Relaxed structures: Ga5Sb2AsSe3

In Ga5Sb2AsSe3, every Se atom was replaced by S or Te. Each began in the structure of Ga5Sb2AsSe3, and the atoms and the lattice relaxed within its symmetry.

Ga5Sb2AsSe3 (Pmm2), relaxed in r2SCAN:
{"group": "Pmm2", "cell": {"a": 4.092, "b": 12.293, "c": 5.878}, "sites": [["As", "1c", 0.5, 0, 0.2487], ["Ga", "1a", 0, 0, 0.0115], ["Ga", "2g", 0, 0.3461, 0.0222], ["Ga", "2h", 0.5, 0.1667, 0.4821], ["Sb", "2g", 0, 0.1742, 0.754], ["Se", "1b", 0, 0.5, 0.7885], ["Se", "2h", 0.5, 0.3394, 0.2733]]}

Ga5Sb2AsS3 (Pmm2), relaxed in PBEsol:
{"group": "Pmm2", "cell": {"a": 4.011, "b": 12.039, "c": 5.809}, "sites": [["As", "1c", 0.5, 0, 0.2449], ["Ga", "1a", 0, 0, 0.0016], ["Ga", "2g", 0, 0.3489, 0.035], ["Ga", "2h", 0.5, 0.1725, 0.4727], ["S", "1b", 0, 0.5, 0.8196], ["S", "2h", 0.5, 0.3364, 0.2643], ["Sb", "2g", 0, 0.1795, 0.7508]]}

Ga5Sb2AsTe3 (Pmm2), relaxed in PBEsol:
{"group": "Pmm2", "cell": {"a": 4.192, "b": 12.62, "c": 5.946}, "sites": [["As", "1c", 0.5, 0, 0.2548], ["Ga", "1a", 0, 0, 0.0262], ["Ga", "2g", 0, 0.3402, 0.0048], ["Ga", "2h", 0.5, 0.1587, 0.4956], ["Sb", "2g", 0, 0.1663, 0.7597], ["Te", "1b", 0, 0.5, 0.7388], ["Te", "2h", 0.5, 0.3446, 0.2859]]}

Ga5Sb2AsTe3 (Pmm2), held on the lattice of Ga5Sb2AsSe3, relaxed in r2SCAN:
{"group": "Pmm2", "cell": {"a": 4.094, "b": 12.302, "c": 5.873}, "sites": [["As", "1c", 0.5, 0, 0.2557], ["Ga", "1a", 0, 0, 0.0274], ["Ga", "2g", 0, 0.3417, 0.0047], ["Ga", "2h", 0.5, 0.1599, 0.4953], ["Sb", "2g", 0, 0.1667, 0.7612], ["Te", "1b", 0, 0.5, 0.7319], ["Te", "2h", 0.5, 0.3479, 0.2872]]}

Ga5Sb2AsTe3 (Pmm2), held on the lattice of Ga5Sb2AsSe3, relaxed in PBEsol:
{"group": "Pmm2", "cell": {"a": 4.076, "b": 12.249, "c": 5.837}, "sites": [["As", "1c", 0.5, 0, 0.2558], ["Ga", "1a", 0, 0, 0.0262], ["Ga", "2g", 0, 0.3437, 0.0058], ["Ga", "2h", 0.5, 0.1618, 0.4938], ["Sb", "2g", 0, 0.168, 0.7619], ["Te", "1b", 0, 0.5, 0.7218], ["Te", "2h", 0.5, 0.353, 0.2925]]}
